Relaxed crystal structures

Rb3SbO3 (P213), relaxed in r2SCAN:
{"group": "P2_13", "cell": {"a": 8.746}, "sites": [["Sb", "4a", 0.259, 0.259, 0.259], ["Rb", "4a", 0.0294, 0.0294, 0.0294], ["Rb", "4a", 0.5351, 0.5351, 0.5351], ["Rb", "4a", 0.7718, 0.7718, 0.7718], ["O", "12b", 0.0408, 0.2553, 0.3002]]}

Cs2RbSbO3 (P213), relaxed in r2SCAN:
{"group": "P2_13", "cell": {"a": 9.162}, "sites": [["Sb", "4a", 0.2493, 0.2493, 0.2493], ["Cs", "4a", 0.0191, 0.0191, 0.0191], ["Cs", "4a", 0.5236, 0.5236, 0.5236], ["Rb", "4a", 0.7541, 0.7541, 0.7541], ["O", "12b", 0.0402, 0.2533, 0.2835]]}

CsRb2SbO3 (P213), relaxed in r2SCAN:
{"group": "P2_13", "cell": {"a": 8.82}, "sites": [["Sb", "4a", 0.2609, 0.2609, 0.2609], ["Rb", "4a", 0.0329, 0.0329, 0.0329], ["Rb", "4a", 0.5382, 0.5382, 0.5382], ["Cs", "4a", 0.7819, 0.7819, 0.7819], ["O", "12b", 0.0445, 0.2573, 0.302]]}

RbSbF4 (P21/m), relaxed in r2SCAN:
{"group": "P2_1/m", "cell": {"a": 4.624, "b": 6.154, "c": 7.82, "beta": 104.41}, "sites": [["Rb", "2e", 0.2665, 0.25, 0.3666], ["Sb", "2e", 0.2208, 0.25, 0.8634], ["F", "2a", 0, 0, 0], ["F", "2e", 0.8113, 0.25, 0.7201], ["F", "4f", 0.2584, 0.0176, 0.6891]]}

Cs2RbSbO3 (P213), relaxed in r2SCAN:
{"group": "P2_13", "cell": {"a": 9.005}, "sites": [["Sb", "4a", 0.2607, 0.2607, 0.2607], ["Rb", "4a", 0.0338, 0.0338, 0.0338], ["Cs", "4a", 0.5268, 0.5268, 0.5268], ["Cs", "4a", 0.7713, 0.7713, 0.7713], ["O", "12b", 0.0475, 0.2664, 0.2945]]}

Rb4Sb2O5 (C2/m), relaxed in r2SCAN:
{"group": "C2/m", "cell": {"a": 10.094, "b": 6.662, "c": 7.877, "beta": 83.56}, "sites": [["Sb", "4i", 0.8397, 0, 0.1716], ["O", "2a", 0, 0, 0], ["O", "8j", 0.8882, 0.2217, 0.3048], ["Rb", "2b", 0, 0.5, 0], ["Rb", "2d", 0, 0.5, 0.5], ["Rb", "4i", 0.1586, 0, 0.3514]]}

Cs2RbSbO3 (P21), relaxed in r2SCAN:
{"group": "P2_1", "cell": {"a": 9.044, "b": 9.005, "c": 8.989, "beta": 90.55}, "sites": [["Sb", "2a", 0.2518, 0.257, 0.0076], ["Sb", "2a", 0.2377, 0.7442, 0.5051], ["Rb", "2a", 0.0318, 0.0317, 0.7773], ["Rb", "2a", 0.9638, 0.4657, 0.7867], ["Cs", "2a", 0.4761, 0.9755, 0.2744], ["Cs", "2a", 0.5302, 0.5315, 0.2791], ["Cs", "2a", 0.7815, 0.7747, 0.5252], ["Cs", "2a", 0.7358, 0.2252, 0.0255], ["O", "2a", 0.0439, 0.2635, 0.0573], ["O", "2a", 0.2808, 0.0433, 0.0043], ["O", "2a", 0.2402, 0.2966, 0.7953], ["O", "2a", 0.4509, 0.7487, 0.5375], ["O", "2a", 0.1939, 0.9556, 0.5052], ["O", "2a", 0.2305, 0.7053, 0.2926]]}
